Relaxed structures: Pm-3m ScPt3(110) on Fm-3m Na2O(110)

3 cells of ScPt3(110) on 3 of Na2O(110), with [1-11] along [1-1-2]; the film is strained by −2.8% and −2.8% in the plane and +3.1% along its normal. The learned potential PET-MAD placed the film on the substrate, for up to three pairs of terminations. DFT then relaxed up to 6 Å on each side of the interface, with the rest of the substrate held and the rest of the film rigid, and the same atoms of each slab alone.

The interface (60 Na, 30 O, 45 Pt and 15 Sc atoms), relaxed in r2SCAN+rVV10:
150
Lattice="3.8615 5.461 0 -7.723 5.461 0 0 0 46.08" pbc="T T F"
Na 0.003 1.464 6.715
Na -3.86 3.99 6.718
Na 0.002 3.99 6.718
Na -3.859 6.925 6.715
Na 0.003 6.925 6.715
Na -3.86 9.451 6.718
O -1.929 2.729 6.87
O -5.791 8.19 6.87
O -1.929 8.19 6.87
O 0 -0.001 8.606
O -3.861 5.46 8.606
O 0 5.46 8.606
Na -5.792 4.098 8.69
Na -1.931 4.098 8.69
Na 1.931 4.098 8.69
Na -5.791 6.821 8.692
Na -1.93 6.821 8.692
Na 1.932 6.821 8.692
Na 0 1.367 10.601
O -1.929 2.73 10.619
Na -3.862 4.093 10.602
Na 0 4.093 10.602
Na -3.861 6.829 10.601
Na 0 6.829 10.601
O -5.791 8.191 10.619
O -1.929 8.191 10.619
Na -3.862 9.554 10.602
O 0 0 12.521
Na -1.931 1.365 12.521
Na -5.792 4.096 12.521
Na -1.931 4.096 12.521
Na 1.931 4.096 12.521
O -3.861 5.461 12.521
O 0 5.461 12.521
Na -5.792 6.826 12.521
Na -1.931 6.826 12.521
Na 0 1.365 14.452
O -1.931 2.73 14.452
O 1.931 2.73 14.452
Na -3.861 4.096 14.452
Na 0 4.096 14.452
Na -3.861 6.826 14.452
Na 0 6.826 14.452
O -1.931 8.191 14.452
Na -3.861 9.557 14.452
O 0 0 16.383
Na -1.931 1.365 16.383
Na -5.792 4.096 16.383
Na -1.931 4.096 16.383
Na 1.931 4.096 16.383
O -3.861 5.461 16.383
O 0 5.461 16.383
Na -5.792 6.826 16.383
Na -1.931 6.826 16.383
Na 0 1.365 18.313
O -1.931 2.73 18.313
O 1.931 2.73 18.313
Na -3.861 4.096 18.313
Na 0 4.096 18.313
Na -3.861 6.826 18.313
Na 0 6.826 18.313
O -1.931 8.191 18.313
Na -3.861 9.557 18.313
O 0.001 5.461 20.099
Na -1.891 1.338 20.203
Na -1.97 4.125 20.203
Na -5.795 4.122 20.305
Na 1.995 4.064 20.282
O -3.857 5.485 20.308
Na -5.791 6.802 20.308
Na -1.994 6.859 20.282
O -3.867 10.9 20.31
Na -0.048 4.015 21.884
Na 0.049 6.909 21.883
O -1.932 2.733 22.181
O -5.866 8.063 22.247
O -1.857 8.323 22.242
Na -0.085 1.31 22.258
Na -3.781 4.153 22.252
Na -3.922 6.879 22.427
Na -3.796 9.51 22.428
O 0.001 5.463 23.475
Na 1.573 4.053 23.943
Na -1.565 6.88 23.945
Na -1.636 4.235 24.138
Na 1.629 6.697 24.149
O 3.522 5.215 24.398
O -3.518 5.724 24.401
Na -6.337 6.898 24.647
Na -5.244 4.043 24.654
Sc 3.314 4.713 26.295
Sc -3.31 6.235 26.294
Pt 0.601 3.686 26.645
Pt -0.597 7.266 26.645
Sc -1.929 2.746 26.846
Pt -5.79 5.476 26.942
Pt -5.125 7.844 27.822
Pt -2.594 8.569 27.823
Pt -1.321 5.06 27.939
Pt 1.325 5.893 27.938
Pt -0.005 1.394 27.974
Pt -3.853 4.096 27.976
Pt -3.247 6.398 29.398
Pt -4.472 10.015 29.398
Pt -1.928 2.745 29.489
Sc 0.66 3.656 29.458
Sc -0.655 7.295 29.459
Sc -5.79 5.476 29.553
Pt 0 1.377 30.902
Pt -3.857 4.115 30.902
Pt -1.288 5.031 30.884
Pt 1.293 5.921 30.884
Pt -5.143 7.766 30.876
Pt -2.576 8.647 30.877
Sc -1.929 2.745 32.33
Pt 0.646 3.656 32.33
Sc 3.22 4.566 32.33
Pt -5.79 5.476 32.33
Sc -3.216 6.386 32.33
Pt -0.641 7.296 32.33
Pt 0.002 1.38 33.778
Pt -3.859 4.111 33.778
Pt -1.285 5.021 33.778
Pt 1.289 5.931 33.778
Pt -5.146 7.752 33.778
Pt -2.572 8.662 33.778
Pt -1.928 2.746 35.204
Sc 0.647 3.654 35.196
Pt 3.221 4.567 35.204
Sc -5.789 5.475 35.196
Pt -3.215 6.387 35.204
Sc -0.64 7.295 35.196
Pt 0.007 1.382 36.615
Pt -3.858 4.111 36.618
Pt -1.281 5.023 36.615
Pt 1.29 5.931 36.618
Pt -5.146 7.752 36.618
Pt -2.568 8.663 36.615
Sc -1.926 2.746 38.12
Pt 0.648 3.657 38.054
Sc 3.223 4.566 38.12
Pt -5.788 5.477 38.054
Sc -3.213 6.387 38.12
Pt -0.639 7.298 38.054
Pt -0.006 1.377 39.435
Pt -3.837 4.118 39.435
Pt -1.293 5.018 39.435
Pt 1.311 5.938 39.435
Pt -5.125 7.758 39.435
Pt -2.581 8.658 39.435

The strained slab of Pm-3m ScPt3(110) alone (45 Pt and 15 Sc atoms), relaxed in r2SCAN+rVV10:
60
Lattice="3.8615 5.461 0 -7.723 5.461 0 0 0 25.92" pbc="T T F"
Sc -1.93 2.747 6.563
Pt 0.645 3.657 6.647
Sc 3.219 4.567 6.563
Pt -5.791 5.478 6.647
Sc -3.217 6.388 6.563
Pt -0.642 7.298 6.647
Pt -0.015 1.373 7.838
Pt -3.844 4.121 7.839
Pt -1.302 5.013 7.838
Pt 1.305 5.942 7.839
Pt -5.131 7.762 7.839
Pt -2.589 8.654 7.838
Pt -1.929 2.747 9.346
Pt 3.219 4.567 9.346
Pt -3.216 6.388 9.346
Sc 0.645 3.657 9.387
Sc -5.791 5.477 9.387
Sc -0.642 7.298 9.387
Pt -0.001 1.379 10.806
Pt -3.858 4.115 10.806
Pt -1.288 5.02 10.806
Pt 1.29 5.935 10.806
Pt -5.146 7.755 10.806
Pt -2.575 8.66 10.806
Sc -1.93 2.746 12.244
Pt 0.644 3.657 12.244
Sc 3.219 4.567 12.244
Pt -5.791 5.477 12.244
Sc -3.217 6.387 12.244
Pt -0.643 7.297 12.244
Pt 0.001 1.381 13.692
Pt -3.861 4.112 13.692
Pt -1.286 5.022 13.692
Pt 1.288 5.932 13.692
Pt -5.148 7.752 13.692
Pt -2.574 8.662 13.692
Pt -1.929 2.747 15.118
Sc 0.646 3.655 15.11
Pt 3.219 4.567 15.118
Sc -5.79 5.476 15.11
Pt -3.217 6.388 15.118
Sc -0.641 7.296 15.11
Pt 0.005 1.383 16.529
Pt -3.86 4.112 16.532
Pt -1.282 5.024 16.529
Pt 1.289 5.932 16.532
Pt -5.147 7.753 16.532
Pt -2.569 8.664 16.529
Sc -1.927 2.747 18.034
Pt 0.647 3.658 17.968
Sc 3.221 4.567 18.034
Pt -5.789 5.478 17.968
Sc -3.215 6.388 18.034
Pt -0.64 7.298 17.968
Pt -0.008 1.378 19.349
Pt -3.839 4.119 19.349
Pt -1.295 5.019 19.349
Pt 1.31 5.939 19.349
Pt -5.126 7.759 19.349
Pt -2.582 8.659 19.349

The interface (60 Na, 30 O, 45 Pt and 15 Sc atoms), relaxed in r2SCAN+rVV10:
150
Lattice="3.8615 5.461 0 -7.723 5.461 0 0 0 46.08" pbc="T T F"
Na 0.003 1.464 6.863
Na -3.86 3.99 6.867
Na 0.002 3.99 6.867
Na -3.859 6.925 6.863
Na 0.003 6.925 6.863
Na -3.86 9.451 6.867
O -1.929 2.729 7.018
O -5.791 8.19 7.018
O -1.929 8.19 7.018
O 0 -0.001 8.754
Na -5.792 4.098 8.838
Na -1.931 4.098 8.838
Na 1.931 4.098 8.838
O -3.861 5.46 8.754
O 0 5.46 8.754
Na -5.791 6.821 8.84
Na -1.93 6.821 8.84
Na 1.932 6.821 8.84
Na 0 1.367 10.749
Na -3.862 4.093 10.75
Na 0 4.093 10.75
Na -3.861 6.829 10.749
Na 0 6.829 10.749
Na -3.862 9.554 10.75
O -1.929 2.73 10.767
O -5.791 8.191 10.767
O -1.929 8.191 10.767
O 0 0 12.669
Na -1.931 1.365 12.669
Na -5.792 4.096 12.669
Na -1.931 4.096 12.669
Na 1.931 4.096 12.669
O -3.861 5.461 12.669
O 0 5.461 12.669
Na -5.792 6.826 12.669
Na -1.931 6.826 12.669
Na 0 1.365 14.6
O -1.931 2.73 14.6
O 1.931 2.73 14.6
Na -3.861 4.096 14.6
Na 0 4.096 14.6
Na -3.861 6.826 14.6
Na 0 6.826 14.6
O -1.931 8.191 14.6
Na -3.861 9.557 14.6
O 0 0 16.531
Na -1.931 1.365 16.531
Na -5.792 4.096 16.531
Na -1.931 4.096 16.531
Na 1.931 4.096 16.531
O -3.861 5.461 16.531
O 0 5.461 16.531
Na -5.792 6.826 16.531
Na -1.931 6.826 16.531
Na 0 1.365 18.461
O -1.931 2.73 18.461
O 1.931 2.73 18.461
Na -3.861 4.096 18.461
Na 0 4.096 18.461
Na -3.861 6.826 18.461
Na 0 6.826 18.461
O -1.931 8.191 18.461
Na -3.861 9.557 18.461
Na -1.905 6.827 20.344
O 0.007 0.02 20.425
Na -1.932 4.066 20.381
Na 1.975 4.1 20.389
O -3.852 5.454 20.392
O -0.016 5.451 20.405
Na -5.775 6.826 20.371
Na 1.909 6.793 20.399
Na -1.98 9.566 20.428
Na -3.762 6.864 22.199
Na 0.11 1.489 22.279
O -1.941 2.632 22.263
Na -3.834 4.008 22.285
Na 0.025 4.094 22.281
O -5.727 8.234 22.311
O -1.981 8.23 22.326
Na -0.157 6.827 22.387
Na -3.968 9.639 22.507
Na 1.929 6.554 24.007
Na -1.864 3.808 24.201
Na -5.855 4.251 24.164
O -3.734 5.139 24.237
O -0.208 5.364 24.215
Na -5.342 6.786 24.154
O 0.276 0.525 24.293
Na -2.108 6.77 24.469
Na 1.406 3.83 24.747
Pt 0.468 1.382 26.223
Pt -3.528 4.475 26.277
Pt -0.685 5.245 26.361
Pt -4.6 7.908 26.529
Pt 1.802 6.105 26.62
Pt -2.128 8.773 26.602
Sc -1.457 2.985 27.672
Pt 1.123 3.724 27.831
Sc -2.705 6.502 27.838
Pt -5.359 5.669 27.898
Pt -0.13 7.525 27.874
Sc -4.037 10.18 27.866
Pt -3.369 4.291 29.226
Pt -0.798 5.165 29.191
Pt 0.439 1.554 29.252
Pt 1.743 6.104 29.342
Pt -4.678 7.901 29.351
Pt -2.075 8.834 29.369
Pt -1.449 2.929 30.704
Sc 1.114 3.821 30.722
Sc -5.313 5.646 30.738
Pt -2.725 6.533 30.72
Sc -0.158 7.459 30.73
Pt -4.026 10.202 30.735
Pt 0.481 1.547 32.162
Pt -3.381 4.278 32.162
Pt -0.806 5.188 32.162
Pt 1.768 6.098 32.162
Pt -4.668 7.918 32.162
Pt -2.094 8.828 32.162
Sc -1.45 2.912 33.61
Pt 1.124 3.822 33.61
Pt -5.311 5.643 33.61
Sc -2.737 6.553 33.61
Pt -0.163 7.463 33.61
Sc -4.024 10.194 33.61
Pt 0.479 1.547 35.041
Pt -3.377 4.28 35.04
Pt -0.808 5.188 35.041
Pt 1.772 6.1 35.04
Pt -4.664 7.92 35.04
Pt -2.095 8.829 35.041
Pt -1.449 2.914 36.514
Sc 1.125 3.824 36.463
Sc -5.311 5.644 36.463
Pt -2.736 6.555 36.514
Sc -0.162 7.464 36.463
Pt -4.023 10.195 36.514
Pt 0.467 1.545 37.994
Pt -3.364 4.286 37.992
Pt -0.82 5.185 37.994
Pt 1.785 6.106 37.992
Pt -4.651 7.927 37.992
Pt -2.107 8.826 37.994
Pt 1.125 3.826 39.208
Pt -5.311 5.646 39.208
Pt -0.162 7.467 39.208
Sc -1.45 2.915 39.285
Sc -2.737 6.555 39.285
Sc -4.025 10.196 39.285

The strained slab of Pm-3m ScPt3(110) alone (45 Pt and 15 Sc atoms), relaxed in r2SCAN+rVV10:
60
Lattice="3.8615 5.461 0 -7.723 5.461 0 0 0 25.92" pbc="T T F"
Pt 0.47 1.544 6.553
Pt -3.361 4.288 6.554
Pt -0.817 5.185 6.553
Pt 1.788 6.108 6.554
Pt -4.648 7.929 6.554
Pt -2.104 8.826 6.553
Sc -1.446 2.916 7.866
Pt 1.128 3.826 7.939
Pt -5.308 5.647 7.939
Sc -2.734 6.557 7.866
Pt -0.159 7.467 7.939
Sc -4.021 10.197 7.867
Pt 0.487 1.553 9.371
Pt -3.381 4.279 9.371
Pt -0.8 5.193 9.371
Pt 1.768 6.099 9.372
Pt -4.668 7.92 9.372
Pt -2.087 8.834 9.371
Pt -1.448 2.916 10.791
Sc 1.127 3.826 10.806
Sc -5.309 5.646 10.806
Pt -2.735 6.556 10.791
Sc -0.16 7.466 10.806
Pt -4.022 10.197 10.791
Pt 0.483 1.55 12.228
Pt -3.378 4.281 12.228
Pt -0.804 5.191 12.228
Pt 1.77 6.101 12.228
Pt -4.666 7.921 12.228
Pt -2.091 8.832 12.228
Sc -1.448 2.915 13.676
Pt 1.127 3.826 13.676
Pt -5.309 5.646 13.676
Sc -2.735 6.556 13.676
Pt -0.161 7.466 13.676
Sc -4.022 10.197 13.676
Pt 0.482 1.551 15.107
Pt -3.375 4.283 15.107
Pt -0.806 5.191 15.107
Pt 1.774 6.103 15.107
Pt -4.662 7.924 15.107
Pt -2.093 8.832 15.107
Sc 1.128 3.827 16.53
Sc -5.308 5.647 16.53
Sc -0.16 7.468 16.53
Pt -1.446 2.917 16.58
Pt -2.733 6.558 16.58
Pt -4.021 10.199 16.58
Pt 0.469 1.548 18.06
Pt -3.361 4.289 18.058
Pt -0.818 5.189 18.06
Pt 1.787 6.11 18.058
Pt -4.649 7.93 18.058
Pt -2.105 8.829 18.06
Pt 1.128 3.829 19.275
Pt -5.308 5.65 19.275
Pt -0.159 7.47 19.275
Sc -1.448 2.918 19.352
Sc -2.735 6.558 19.352
Sc -4.022 10.199 19.352
